Relaxed structures: Fm-3m Al(111) on P-62m Pd2Si(11-21)

8 cells of Al(111) on 1 of Pd2Si(11-21), with [2-31] along [1-213]; the film is strained by −0.5% and −2.3% in the plane and +1.3% along its normal. The learned potential PET-MAD placed the film on the substrate, for up to three pairs of terminations. DFT then relaxed up to 6 Å on each side of the interface, with the rest of the substrate held and the rest of the film rigid, and the same atoms of each slab alone.

The interface (Al48Pd30Si15), relaxed in r2SCAN+rVV10:
93
Lattice="7.3482 0 0 1.1853 7.252 0 0 0 38.4" pbc="T T F"
Pd 3.294 4.772 7.24
Si 1.781 6.554 7.259
Pd 0.491 1.673 7.678
Pd 5.068 2.697 7.737
Pd 6.81 7.051 7.677
Pd 2.8 0.049 8.242
Si 2.594 2.686 8.172
Pd 8.032 4.501 8.242
Si 5.468 5.139 8.176
Si 6.159 1.412 9.433
Pd 1.56 6.815 9.656
Pd 3.362 4.684 10.023
Pd 3.813 1.872 10.101
Pd 6.072 3.798 10.103
Pd 1.058 2.214 10.418
Pd 6.182 6.566 10.416
Si 0.815 4.803 10.724
Si 3.668 7.224 10.723
Pd 6.097 1.472 11.909
Si 4.502 3.35 11.881
Pd 2.167 3.806 12.434
Pd 4.428 5.727 12.434
Pd 1.725 6.617 12.382
Pd 3.42 1.276 12.855
Pd 6.724 4.079 12.855
Si 0.843 1.875 12.98
Si 6.546 6.719 12.98
Si 2.817 5.336 14.213
Pd 4.402 3.485 14.404
Pd 1.548 0.452 14.79
Pd 6.201 1.35 14.813
Pd 7.825 5.779 14.796
Pd 1.636 3.224 15.099
Pd 5.073 6.2 15.136
Si 3.72 1.424 15.403
Si 6.565 3.787 15.404
Si 7.289 0.006 16.636
Pd 2.683 5.337 16.684
Pd 4.759 3.436 17.332
Pd 5.067 0.604 17.373
Pd 7.382 2.365 17.363
Si 2.321 3.097 17.428
Pd 2.235 0.644 17.494
Pd 7.231 5.19 17.507
Si 4.85 5.879 17.537
Al 2.847 5.807 19.445
Al 5.888 2.088 19.457
Al 3.776 0.309 19.646
Al 1.129 1.235 19.649
Al 0.768 3.918 19.555
Al 7.574 6.654 19.583
Al 3.382 3.068 19.697
Al 5.506 4.77 19.661
Al 6.923 0.902 21.881
Al 4.336 1.809 21.896
Al 1.711 2.707 21.885
Al 6.473 3.603 21.866
Al 3.848 4.55 21.9
Al 1.262 5.437 21.881
Al 6.02 6.344 21.875
Al 3.378 7.236 21.892
Al 5.364 0.614 24.163
Al 2.756 1.521 24.163
Al 7.497 2.427 24.163
Al 4.89 3.334 24.163
Al 2.283 4.24 24.163
Al 7.023 5.147 24.163
Al 4.416 6.053 24.163
Al 1.808 6.96 24.163
Al 3.784 0.312 26.49
Al 1.176 1.219 26.49
Al 5.917 2.125 26.49
Al 3.31 3.031 26.49
Al 0.702 3.938 26.49
Al 5.443 4.845 26.49
Al 2.836 5.751 26.49
Al 7.576 6.657 26.49
Al 2.209 0.006 28.809
Al 6.95 0.913 28.809
Al 4.343 1.819 28.809
Al 1.735 2.726 28.809
Al 6.476 3.632 28.809
Al 3.869 4.539 28.809
Al 1.261 5.445 28.809
Al 6.002 6.352 28.809
Al 5.373 0.608 31.147
Al 2.765 1.514 31.147
Al 7.506 2.421 31.147
Al 4.899 3.327 31.147
Al 2.291 4.233 31.147
Al 7.032 5.14 31.147
Al 4.425 6.046 31.147
Al 1.817 6.953 31.147

The strained slab of Fm-3m Al(111) alone (Al48), relaxed in r2SCAN+rVV10:
48
Lattice="7.3482 0 0 1.1853 7.252 0 0 0 25.6" pbc="T T F"
Al 3.826 0.266 7.036
Al 1.218 1.172 7.036
Al 5.959 2.079 7.036
Al 3.352 2.985 7.036
Al 0.744 3.892 7.036
Al 5.485 4.798 7.036
Al 2.878 5.705 7.036
Al 7.619 6.611 7.036
Al 2.211 0.004 9.357
Al 6.952 0.91 9.357
Al 4.344 1.817 9.357
Al 1.737 2.723 9.357
Al 6.478 3.63 9.357
Al 3.87 4.536 9.357
Al 1.263 5.443 9.357
Al 6.004 6.349 9.357
Al 5.365 0.616 11.637
Al 2.757 1.523 11.637
Al 7.498 2.429 11.637
Al 4.891 3.336 11.637
Al 2.283 4.242 11.637
Al 7.024 5.149 11.637
Al 4.416 6.055 11.637
Al 1.809 6.962 11.637
Al 3.784 0.314 13.963
Al 1.177 1.221 13.963
Al 5.918 2.127 13.963
Al 3.31 3.033 13.963
Al 0.703 3.94 13.963
Al 5.444 4.846 13.963
Al 2.836 5.753 13.963
Al 7.577 6.659 13.963
Al 2.21 0.008 16.282
Al 6.951 0.915 16.282
Al 4.343 1.821 16.282
Al 1.736 2.728 16.282
Al 6.477 3.634 16.282
Al 3.869 4.541 16.282
Al 1.262 5.447 16.282
Al 6.003 6.354 16.282
Al 5.373 0.61 18.62
Al 2.766 1.516 18.62
Al 7.507 2.422 18.62
Al 4.899 3.329 18.62
Al 2.292 4.235 18.62
Al 7.033 5.142 18.62
Al 4.425 6.048 18.62
Al 1.818 6.955 18.62
